Relaxed point defects in Sr3Ga2As4 (C2/c)

Each is one defect in a periodic cell, named by the atoms that it adds and removes. Nearby atoms may have rearranged, and its site needn't be the most stable one. Unless it was free, the lattice is the bulk crystal's, which may come from another functional.

Sr in place of one As atom (As23Ga12Sr19, charge +1), loosely relaxed in r2SCAN+rVV10:
54
Lattice="0 10.4857 0 -6.779 5.2429 6.794 13.4617 0 6.7692" pbc="T T T"
Sr 0.039 0.95 1.623
Ga 4.011 3.914 2.907
Sr 1.695 6.542 3.009
As 2.156 9.651 3.138
As 1.53 3.426 3.249
As -1.662 6.961 3.252
Sr -1.72 3.939 3.464
As 5.44 1.878 3.584
Sr 5.136 9.125 3.775
As -2.092 11.256 3.876
As 4.572 6.106 3.966
Ga 3.149 11.861 4.338
Sr -0.263 8.843 5.023
Sr 6.803 4.226 5.151
Sr 0.451 11.945 5.322
Ga 10.73 1.274 6.204
Ga -2.811 11.685 6.229
As -4.538 6.076 6.336
As 8.888 6.166 6.318
Ga 3.909 6.622 6.295
Sr 8.345 9.17 6.486
As 8.316 1.849 6.636
Sr -5.125 9.092 6.57
As -5.169 12.323 6.626
Sr 1.699 4.177 6.741
Sr 11.858 6.558 6.815
As 1.49 7.09 6.76
As 11.913 3.381 6.928
As 4.996 8.767 6.948
As -1.525 13.782 6.909
Ga 2.333 9.562 7.139
Sr 5.022 11.862 7.066
As 11.323 9.587 7.188
Ga 9.501 3.99 7.334
As 4.61 4.408 7.277
As -2.129 9.562 7.312
Sr -1.693 6.46 7.372
Ga -4.04 14.417 7.495
Sr 6.706 6.341 8.441
Sr -0.087 11.454 8.715
Ga 10.647 9.137 9.475
Ga 4.016 4.012 9.633
As 8.745 4.31 9.637
As 2.113 9.658 9.681
Sr 8.365 11.78 9.907
Sr 1.731 6.66 9.996
As 1.575 13.903 9.961
As 8.281 8.605 10.05
Sr 5.048 9.176 10.34
As 5.179 12.345 10.332
As 4.675 6.153 10.685
Ga 9.444 6.426 10.709
Ga 2.743 11.763 10.757
Sr 6.749 14.701 11.855

Sr in place of one As atom (As23Ga12Sr19, charge +3), loosely relaxed in r2SCAN+rVV10:
54
Lattice="0 10.4857 0 -6.779 5.2429 6.794 13.4617 0 6.7692" pbc="T T T"
Sr -0.233 0.95 1.729
Ga 2.92 1.403 2.076
Ga 4.003 4.086 2.824
Ga -2.843 9.249 2.863
As 2.155 9.707 3.02
As 5.202 1.818 3.102
As 1.574 3.395 3.145
Sr 1.654 6.613 3.147
As -1.576 7.105 3.548
Sr -1.688 3.885 3.602
Sr 5.196 9.128 3.62
As 4.648 6.144 3.925
Ga -3.977 6.574 3.991
As -2.13 11.369 3.969
Sr 6.72 4.139 5.123
Sr -0.083 9.421 5.122
Sr 2.956 11.963 5.11
Ga 3.935 6.525 6.233
Ga 10.608 1.228 6.259
Ga -2.816 11.689 6.281
As 8.762 6.098 6.395
As -4.559 6.056 6.512
As 1.575 7.15 6.639
Sr -5.213 9.137 6.602
Sr 8.27 9.114 6.552
As 8.22 1.849 6.735
Sr -1.498 6.539 6.684
As -5.23 12.289 6.705
Sr 1.434 4.161 6.939
As 5.036 8.695 6.925
As 11.814 3.337 7.026
As -1.577 13.808 6.989
Sr 11.744 6.553 7.078
As 4.428 4.134 7.211
As -2.201 9.55 7.273
Ga 2.553 9.501 7.278
As 11.208 9.553 7.284
Ga 9.412 3.974 7.456
Ga -3.976 14.283 7.469
Sr 5.317 11.704 7.713
Sr 6.602 6.235 8.503
Sr -0.021 11.405 8.519
As 2.123 9.61 9.748
Ga 3.931 14.382 9.681
As 8.77 4.394 9.833
Sr 1.654 6.64 9.916
As 8.227 8.63 10.102
Sr 8.384 11.831 10.139
As 1.519 13.851 10.054
Sr 5.019 9.075 10.612
As 4.556 6.067 10.712
As 5.132 12.313 10.655
Ga 2.668 11.714 10.87
Sr 6.652 14.689 12.007

Sr in place of one As atom (As23Ga12Sr19, charge +5), loosely relaxed in r2SCAN+rVV10:
54
Lattice="0 10.4857 0 -6.779 5.2429 6.794 13.4617 0 6.7692" pbc="T T T"
Sr -0.235 0.973 1.75
Ga 2.889 1.414 2.116
Ga 3.966 4.074 2.819
As 5.194 1.831 3.124
Sr 1.614 6.614 3.075
As 2.136 9.718 3.068
As 1.584 3.366 3.252
Sr 5.178 9.145 3.515
Sr -1.708 3.899 3.602
As -1.605 7.111 3.55
As 4.599 6.156 3.877
As -2.132 11.377 3.985
Sr 6.671 4.163 5.09
Sr -0.168 9.368 5.07
Sr 3.024 11.889 5.166
Ga 3.931 6.393 6.158
Ga 10.649 1.247 6.254
As 8.759 6.083 6.319
Ga -2.853 11.696 6.28
As -4.574 6.077 6.538
As 1.577 7.113 6.65
Sr -5.227 9.143 6.592
Sr 8.342 9.116 6.578
As 8.254 1.877 6.66
Sr -1.541 6.534 6.701
As -5.251 12.311 6.693
As 5.123 8.671 6.784
Sr 1.391 4.152 6.929
As 11.828 3.358 7.049
As -1.613 13.825 6.975
Sr 11.744 6.579 7.089
As 4.419 4.1 7.206
As -2.222 9.549 7.269
As 11.236 9.576 7.289
Ga 9.427 3.992 7.437
Ga -4.009 14.301 7.479
Ga 2.915 8.87 7.607
Sr 5.458 11.742 7.719
Sr 6.629 6.246 8.495
Sr -0.185 11.475 8.525
Ga 10.599 9.272 9.629
As 2.073 9.764 9.598
Ga 3.932 14.427 9.681
As 8.756 4.411 9.802
As 1.512 13.861 10.033
Sr 1.602 6.595 10.09
As 8.201 8.649 10.08
Sr 8.406 11.862 10.162
As 5.159 12.363 10.647
As 4.551 6.123 10.675
Sr 5.025 9.12 10.712
Ga 9.456 6.585 10.754
Ga 2.741 11.814 10.847
Sr 6.657 14.742 11.998

Sr in place of one As atom (As23Ga12Sr19, charge -1), relaxed in r2SCAN+rVV10:
54
Lattice="0 10.4857 0 -6.779 5.2429 6.794 13.4617 0 6.7692" pbc="T T T"
Sr 0.015 11.085 1.553
Ga 3.597 4.103 2.9
Ga -2.47 9.236 2.932
Sr 0.096 3.601 2.953
As 2.145 9.565 3.053
Sr 1.817 6.702 3.331
As 5.073 1.952 3.59
As -1.3 6.389 3.676
Sr 5.1 9.239 3.747
Ga 2.476 1.501 3.788
As -1.888 11.833 3.845
As 4.763 6.211 3.971
Sr -2.853 3.963 4.76
Sr -0.184 9.382 5.036
Sr 6.764 4.203 5.099
Ga 10.827 1.198 6.073
Sr -4.916 9.117 6.128
As -4.565 6.073 6.221
Ga 3.957 6.569 6.23
As 1.982 11.387 6.248
As 9.037 6.09 6.288
Ga -2.566 11.715 6.26
As 8.417 1.825 6.494
Sr 8.397 9.108 6.491
As -5.047 12.334 6.495
As 1.543 7.097 6.646
As 12.122 3.296 6.856
Sr 1.59 3.896 6.889
Sr 4.969 11.851 6.87
As 5.134 8.726 6.991
Sr 11.979 6.534 7.122
As 11.306 9.513 7.126
As 4.568 4.382 7.218
Sr -1.626 6.584 7.202
Ga 9.656 3.91 7.26
As -2.121 9.586 7.332
Ga 2.679 9.288 7.357
As -1.55 13.852 7.397
Ga -4.023 14.377 7.601
Sr 6.665 6.378 8.31
Sr -0.009 11.413 8.587
As 8.611 4.406 9.424
Ga 3.993 3.98 9.568
As 2.162 9.587 9.747
Sr 8.512 11.819 9.67
As 8.374 8.668 9.808
Sr 1.595 6.623 9.969
As 1.589 13.882 10.043
As 5.225 12.325 10.219
Sr 5.146 9.181 10.337
Ga 9.55 6.558 10.45
As 4.618 6.166 10.526
Ga 2.835 11.748 10.74
Sr 6.671 14.661 11.731

Sr in place of one As atom (As23Ga12Sr19, charge -3), relaxed in r2SCAN+rVV10:
54
Lattice="0 10.4857 0 -6.779 5.2429 6.794 13.4617 0 6.7692" pbc="T T T"
Sr 0.017 10.964 1.554
Sr 2.428 6.407 2.481
Ga -2.672 9.262 2.925
Sr 0.391 3.289 3.01
As 2.11 9.292 3.002
Ga 3.752 3.863 3.501
Ga 2.615 1.209 3.619
As 5.259 1.794 3.72
Sr 5.124 9.158 3.765
As -1.971 11.714 3.808
As -0.209 5.869 4.08
As 4.967 6.188 4.103
Sr -2.703 4.162 4.541
Sr -0.195 9.058 4.989
Sr 6.935 4.234 5.26
Sr -5.076 9.056 5.964
Ga 10.89 1.204 6.107
As 1.862 11.455 6.08
As -4.607 6.034 6.174
Ga 3.851 6.733 6.217
Ga -2.685 11.69 6.165
As -5.184 12.296 6.297
As 9.195 6.174 6.378
As 8.481 1.82 6.478
Sr 8.342 9.158 6.455
Sr 1.427 4.179 6.561
Sr 4.817 11.941 6.862
As 12.141 3.292 6.966
As 1.519 7.293 6.95
As 5.054 8.838 7.006
As 4.459 4.507 7.129
As 11.26 9.477 7.111
Ga 9.667 3.914 7.312
As -1.699 13.809 7.335
Sr -1.742 6.609 7.381
Ga 2.621 9.445 7.413
As -2.387 9.596 7.419
Ga -4.144 14.384 7.427
Sr 11.933 6.583 8.035
Sr 6.613 6.454 8.289
Sr -0.052 11.453 8.479
As 8.473 4.385 9.372
Ga 3.928 4.071 9.469
As 8.125 8.876 9.703
Sr 8.377 11.902 9.652
As 2.099 9.74 9.778
As 5.142 12.427 10.036
As 1.523 13.959 9.982
Sr 1.666 6.664 10.05
Ga 9.566 6.76 10.295
As 4.667 6.224 10.538
Sr 5.041 9.329 10.461
Ga 2.808 11.891 10.781
Sr 6.615 14.591 11.692

Sr in place of one As atom (As23Ga12Sr19, charge +2, atomic moments summing to 0.5 μB), loosely relaxed in r2SCAN+rVV10:
54
Lattice="0 10.4857 0 -6.779 5.2429 6.794 13.4617 0 6.7692" pbc="T T T"
Sr -0.176 0.972 1.742
Ga 2.93 1.462 2.062
Ga 3.987 4.066 2.905
Ga -2.848 9.234 2.869
As 2.157 9.687 3.02
As 5.282 1.84 3.239
Sr 1.649 6.623 3.172
As 1.522 3.491 3.314
Sr -1.685 3.886 3.623
As -1.608 7.098 3.561
Sr 5.195 9.144 3.59
As 4.67 6.156 3.947
As -2.139 11.356 3.972
Sr 6.722 4.108 5.123
Sr -0.102 9.401 5.118
Sr 2.925 11.911 5.077
Ga 3.931 6.556 6.234
Ga 10.64 1.216 6.256
Ga -2.825 11.679 6.295
As -4.607 6.052 6.397
As 8.781 6.088 6.389
Sr 8.295 9.105 6.537
As 1.561 7.162 6.637
Sr -5.192 9.106 6.647
As 8.254 1.814 6.731
Sr -1.546 6.54 6.731
As -5.236 12.283 6.706
Sr 1.431 4.161 6.826
As 5.038 8.716 6.926
As 11.838 3.334 7.016
As -1.599 13.807 6.996
Sr 11.757 6.547 7.085
As 4.431 4.166 7.218
As -2.204 9.546 7.329
Ga 2.535 9.506 7.294
As 11.245 9.555 7.296
Ga 9.426 3.949 7.433
Ga -4.009 14.322 7.452
Sr 5.327 11.738 7.65
Sr 6.611 6.233 8.492
Sr -0.027 11.419 8.534
Ga 3.932 14.39 9.668
As 8.767 4.357 9.774
As 2.123 9.613 9.758
Sr 1.655 6.635 9.896
As 1.523 13.851 10.022
As 8.214 8.626 10.086
Sr 8.384 11.812 10.137
Sr 5.02 9.075 10.597
As 5.133 12.308 10.628
As 4.563 6.07 10.703
Ga 9.443 6.53 10.725
Ga 2.668 11.723 10.863
Sr 6.66 14.686 11.977

Sr in place of one As atom (As23Ga12Sr19, charge +4, atomic moments summing to 0.4 μB), loosely relaxed in r2SCAN+rVV10:
54
Lattice="0 10.4857 0 -6.779 5.2429 6.794 13.4617 0 6.7692" pbc="T T T"
Sr -0.233 0.956 1.733
Ga 2.905 1.411 2.099
Ga 3.984 4.078 2.829
Ga -2.849 9.258 2.86
As 2.146 9.706 3.033
As 5.197 1.821 3.12
Sr 1.634 6.612 3.106
As 1.579 3.375 3.207
As -1.589 7.108 3.55
Sr 5.192 9.131 3.548
Sr -1.699 3.891 3.602
As 4.627 6.152 3.9
As -2.128 11.37 3.977
Sr 6.682 4.149 5.116
Sr -0.119 9.395 5.097
Sr 2.972 11.888 5.143
Ga 3.935 6.48 6.197
Ga 10.628 1.237 6.257
Ga -2.829 11.686 6.283
As 8.754 6.095 6.361
As -4.563 6.066 6.522
As 1.572 7.131 6.644
Sr -5.217 9.14 6.599
Sr 8.3 9.119 6.56
As 8.237 1.864 6.694
Sr -1.518 6.528 6.691
As -5.238 12.295 6.695
Sr 1.417 4.152 6.91
As 5.047 8.708 6.858
As 11.82 3.348 7.036
As -1.591 13.81 6.983
Sr 11.739 6.565 7.084
As 4.429 4.142 7.218
As -2.207 9.545 7.279
As 11.215 9.564 7.284
Ga 9.417 3.983 7.443
Ga 2.69 9.214 7.433
Ga -3.989 14.29 7.466
Sr 5.391 11.746 7.708
Sr 6.62 6.242 8.506
Sr -0.076 11.428 8.518
As 2.102 9.665 9.732
Ga 3.937 14.414 9.686
As 8.762 4.4 9.817
Sr 1.637 6.615 9.989
As 1.522 13.856 10.034
As 8.215 8.639 10.09
Sr 8.398 11.843 10.15
As 5.142 12.34 10.648
As 4.561 6.098 10.701
Sr 5.034 9.098 10.653
Ga 9.472 6.578 10.756
Ga 2.701 11.772 10.862
Sr 6.657 14.713 12.007

Sr in place of one As atom (As23Ga12Sr19, charge -2, atomic moments summing to 0.5 μB), loosely relaxed in r2SCAN+rVV10:
54
Lattice="0 10.4857 0 -6.779 5.2429 6.794 13.4617 0 6.7692" pbc="T T T"
Sr 0.056 11.014 1.507
Sr 2.398 6.409 2.49
Ga -2.819 9.243 2.843
As 2.102 9.304 2.965
Sr 0.396 3.251 3.135
Ga 3.744 3.864 3.451
Ga 2.648 1.209 3.592
As 5.26 1.793 3.713
Sr 5.113 9.146 3.761
As -2.015 11.552 3.803
As -0.271 5.884 4.058
As 4.942 6.176 4.087
Sr -2.658 4.073 4.561
Sr -0.187 9.049 4.974
Sr 6.914 4.237 5.235
Sr -5.081 9.067 5.983
As 1.844 11.455 6.044
As -4.565 6.042 6.129
Ga 10.885 1.213 6.156
Ga 3.856 6.723 6.211
Ga -2.692 11.647 6.193
As -5.177 12.307 6.28
As 9.178 6.192 6.353
As 8.487 1.857 6.519
Sr 8.329 9.173 6.453
Sr 1.46 4.179 6.622
As 1.521 7.285 6.94
Sr 4.794 11.937 6.856
As 12.163 3.29 6.997
As 5.047 8.833 6.997
As 11.272 9.452 7.141
As 4.482 4.511 7.157
Ga 9.689 3.949 7.28
As -1.683 13.772 7.322
Sr -1.709 6.592 7.366
Ga 2.616 9.442 7.394
As -2.389 9.567 7.44
Ga -4.12 14.372 7.409
Sr 11.929 6.522 7.975
Sr 6.604 6.465 8.301
Sr -0.055 11.439 8.477
As 8.626 4.522 9.4
Ga 3.932 4.085 9.491
As 8.065 8.901 9.703
Sr 8.346 11.937 9.665
As 2.105 9.755 9.763
As 5.155 12.441 10.037
As 1.523 13.971 9.979
Sr 1.671 6.678 10.052
Ga 9.572 6.821 10.367
Sr 5.025 9.342 10.473
As 4.675 6.225 10.59
Ga 2.805 11.907 10.764
Sr 6.621 14.601 11.704

Sr in place of one Ga atom (As24Ga11Sr19, charge -1), loosely relaxed in r2SCAN+rVV10:
54
Lattice="0 10.4857 0 -6.779 5.2429 6.794 13.4617 0 6.7692" pbc="T T T"
Sr -0.067 1.001 1.581
Ga 3.957 4.05 2.725
Ga -2.757 9.23 2.809
As 2.01 9.455 2.767
As 1.373 3.745 2.869
Sr 1.617 6.617 3.163
As 5.471 1.962 3.329
Sr -1.628 3.93 3.622
As -1.594 7.115 3.551
Sr 5.056 9.164 3.563
As -2.068 11.384 3.841
Sr 2.709 1.477 3.931
As 4.612 6.142 3.914
Sr 6.693 4.148 5.121
Sr 0.058 9.462 5.104
Ga 10.666 1.251 6.182
Ga 3.918 6.495 6.224
Ga -2.775 11.742 6.164
As -4.617 6.104 6.292
As 8.853 6.137 6.329
Sr -5.13 9.156 6.539
As -5.207 12.287 6.458
Sr 8.304 9.141 6.562
As 2.071 11.346 6.629
As 8.266 1.822 6.66
As 1.54 7.076 6.661
Sr 1.533 3.871 6.778
As 11.854 3.372 6.903
As 5.104 8.614 6.947
Sr -1.65 6.581 6.975
Sr 11.847 6.56 7.045
As -1.602 13.85 6.951
As -2.154 9.611 7.192
As 11.282 9.566 7.199
Sr 5.069 11.78 7.17
Ga 9.455 3.966 7.331
As 4.537 4.327 7.272
Ga -4.039 14.378 7.297
Ga 2.697 9.19 7.532
Sr 6.697 6.264 8.457
Sr -0.08 11.397 8.614
Ga 3.944 3.968 9.638
As 8.827 4.349 9.671
Sr 1.666 6.595 9.916
As 2.156 9.549 9.899
Sr 8.395 11.809 9.945
As 8.282 8.646 9.981
As 1.522 13.889 10.082
As 5.144 12.332 10.382
Sr 5.116 9.143 10.462
As 4.617 6.125 10.66
Ga 9.464 6.51 10.718
Ga 2.735 11.75 10.789
Sr 6.71 14.675 11.86

Ga in place of one As atom (As23Ga13Sr18, charge -2), loosely relaxed in r2SCAN+rVV10:
54
Lattice="0 10.4857 0 -6.779 5.2429 6.794 13.4617 0 6.7692" pbc="T T T"
Sr 0.013 1.059 1.69
Ga -2.786 9.226 2.824
Ga 3.826 4.022 2.861
As 2.088 9.549 2.892
Ga 1.435 3.473 3.224
Sr 1.656 6.521 3.189
As 5.189 1.833 3.542
As -1.602 7.107 3.539
Sr 5.037 9.203 3.64
Sr -1.643 3.922 3.666
Ga 2.646 1.378 3.841
As -2.146 11.383 3.845
As 4.715 6.192 3.884
Sr 6.703 4.188 5.068
Sr -0.012 9.464 5.079
Ga 10.687 1.258 6.183
Ga 3.978 6.53 6.187
Ga -2.751 11.725 6.209
As -4.628 6.114 6.295
As 8.863 6.126 6.315
As 2.118 11.335 6.272
Sr 1.599 3.885 6.502
Sr 8.341 9.145 6.544
As 8.273 1.821 6.628
As 1.559 7.094 6.639
As -5.193 12.312 6.587
Sr -5.079 9.149 6.682
As 11.858 3.38 6.876
Sr 5.048 11.81 6.931
Sr 11.853 6.553 7.036
As 5.158 8.646 6.984
As -1.614 13.878 6.959
Sr -1.669 6.594 7.057
As 11.316 9.587 7.235
Ga 9.464 3.954 7.332
As 4.583 4.357 7.255
As -2.085 9.616 7.286
Ga 2.72 9.231 7.387
Ga -4.03 14.431 7.372
Sr 6.701 6.274 8.463
Sr -0.009 11.515 8.485
Ga 3.947 3.983 9.596
As 8.799 4.337 9.668
As 2.097 9.582 9.748
Sr 1.583 6.572 9.923
As 8.261 8.635 10.014
Sr 8.344 11.804 9.952
As 1.546 13.88 10.036
As 5.136 12.329 10.325
Sr 5.072 9.155 10.401
As 4.587 6.136 10.647
Ga 9.455 6.494 10.722
Ga 2.725 11.748 10.766
Sr 6.7 14.691 11.875

Ga in place of one Sr atom (As24Ga13Sr17, charge +1), relaxed in r2SCAN+rVV10:
54
Lattice="0 10.4857 0 -6.779 5.2429 6.794 13.4617 0 6.7692" pbc="T T T"
Ga 0.029 10.82 1.625
Ga 3.975 4.049 2.817
As 1.923 9.667 2.796
Ga -2.787 9.114 2.887
Sr 1.621 6.567 3.196
As 1.586 3.447 3.253
Sr -1.582 3.806 3.437
As 5.132 1.876 3.509
Sr 5.067 9.217 3.629
As -1.661 7.023 3.655
As -2.015 11.316 3.669
Ga 2.709 1.331 3.933
As 4.626 6.207 3.866
Sr 6.733 4.249 5.087
Sr -0.029 9.464 5.109
Ga -2.698 11.722 6.096
Ga 10.752 1.327 6.219
Ga 3.975 6.543 6.215
As 8.868 6.201 6.304
As 2.1 11.394 6.275
As -4.793 6.06 6.524
Sr 8.387 9.21 6.544
As -5.159 12.271 6.548
Sr 1.622 3.937 6.559
As 1.561 7.122 6.609
As 8.333 1.877 6.651
Sr -5.199 9.054 6.762
As 11.889 3.429 6.911
As 5.163 8.675 6.928
As -1.606 13.887 6.874
Sr -1.693 6.575 7
Sr 11.856 6.564 6.95
Sr 5.067 11.856 7.024
As -2.166 9.599 7.238
As 4.589 4.39 7.266
Ga 2.735 9.25 7.34
Ga -3.997 14.342 7.31
Ga 9.503 4.039 7.352
As 11.53 9.671 7.369
Sr 6.72 6.3 8.47
Sr -0.049 11.546 8.463
Ga 3.937 4.006 9.611
As 8.822 4.346 9.708
As 2.058 9.623 9.678
Sr 1.614 6.604 9.919
Sr 8.362 11.813 9.954
As 1.513 13.918 10.028
As 8.277 8.654 10.055
As 5.111 12.351 10.334
Sr 5.042 9.182 10.401
As 4.599 6.15 10.68
Ga 2.697 11.774 10.733
Ga 9.353 6.486 10.832
Sr 6.696 14.686 11.836

As in place of one Ga atom (As49Ga23Sr36, charge +2), relaxed in r2SCAN+rVV10:
108
Lattice="-13.4938 0 0.0166 -0.0641 0 13.5715 -6.7469 15.7286 0.0083" pbc="T T T"
Sr -8.389 1.341 0.167
As -1.577 3.417 0.193
As -8.329 8.656 0.183
As -15.055 13.901 0.192
Sr -15.152 6.584 0.272
Sr -8.413 11.823 0.263
As -8.88 4.351 0.486
As -15.616 9.595 0.514
Ga -17.442 14.512 0.531
As -8.862 14.838 0.498
Ga -4.008 3.99 0.576
Ga -10.75 9.226 0.587
Sr -13.551 1.061 1.677
Sr -6.766 6.308 1.701
Sr -13.485 11.517 1.71
Ga -9.502 4.051 2.81
Ga -16.267 9.192 2.846
Ga -9.497 14.444 2.84
As -4.702 4.335 2.912
As -11.399 9.601 2.934
As -18.149 14.866 2.926
Sr -5.034 1.303 3.169
Sr -11.861 6.623 3.199
Sr -5.115 11.758 3.232
As -11.913 3.332 3.311
As -5.194 8.632 3.254
As -11.92 13.885 3.255
As -8.447 1.839 3.555
As -15.103 7.056 3.584
As -8.333 12.318 3.576
Sr -15.106 14.334 3.638
Sr -1.746 3.903 3.666
Sr -8.428 9.156 3.651
As -2.097 0.871 3.903
As -8.887 6.138 3.911
As -15.63 11.358 3.885
As -10.794 1.233 4.012
Ga -4.041 6.492 3.974
Ga -10.761 11.749 3.99
Sr -6.776 4.211 5.132
Sr -13.535 9.434 5.12
Sr -6.823 14.634 5.141
Ga -2.788 1.252 6.239
Ga -16.251 11.713 6.234
As -11.376 0.857 6.339
As -4.673 6.121 6.318
Ga -9.541 6.5 6.263
As -11.421 11.37 6.323
As -5.212 1.831 6.616
As -11.96 7.077 6.645
Sr -5.123 9.125 6.576
As -18.688 12.299 6.632
Sr -11.856 14.382 6.579
Sr -11.889 3.951 6.662
As -1.623 3.402 6.949
As -15.072 13.876 6.936
As -8.366 8.638 6.96
Sr -8.38 1.332 7.146
Sr -15.195 6.577 7.06
Sr -8.462 11.8 7.073
As -8.905 4.337 7.295
As -15.64 9.589 7.317
Ga -17.465 14.37 7.329
As -8.903 14.835 7.316
Ga -4.042 3.975 7.364
Ga -10.783 9.221 7.37
Sr -13.615 1.085 8.52
Sr -6.799 6.297 8.505
Sr -13.534 11.531 8.523
Ga -9.537 3.987 9.647
As -18.194 14.893 9.623
As -4.695 4.355 9.701
Ga -16.3 9.224 9.662
As -11.429 9.601 9.713
Ga -9.55 14.464 9.664
Sr -5.137 11.823 9.925
Sr -5.118 1.334 9.963
As -11.974 3.407 10.009
Sr -11.885 6.599 9.965
As -5.228 8.655 10.036
As -11.97 13.893 10.047
As -8.362 1.842 10.376
As -15.125 7.085 10.365
Sr -8.462 9.153 10.444
As -8.365 12.326 10.365
Sr -15.211 14.389 10.444
Sr -1.738 3.926 10.45
As -2.159 0.893 10.706
Ga -10.789 1.284 10.726
As -8.912 6.132 10.693
As -15.672 11.384 10.711
Ga -4.053 6.516 10.752
Ga -10.795 11.752 10.762
Sr -6.789 4.211 11.889
Sr -13.555 9.431 11.898
Sr -6.796 14.668 11.875
Ga -2.823 1.271 13.04
Ga -9.563 6.525 13.031
As -11.45 0.909 13.08
As -4.693 6.141 13.101
As -11.444 11.373 13.101
Ga -16.306 11.752 13.061
Sr -11.905 3.925 13.259
Sr -5.156 9.158 13.343
Sr -11.892 14.389 13.344
As -5.238 1.841 13.438
As -11.983 7.072 13.455
As -18.714 12.376 13.529
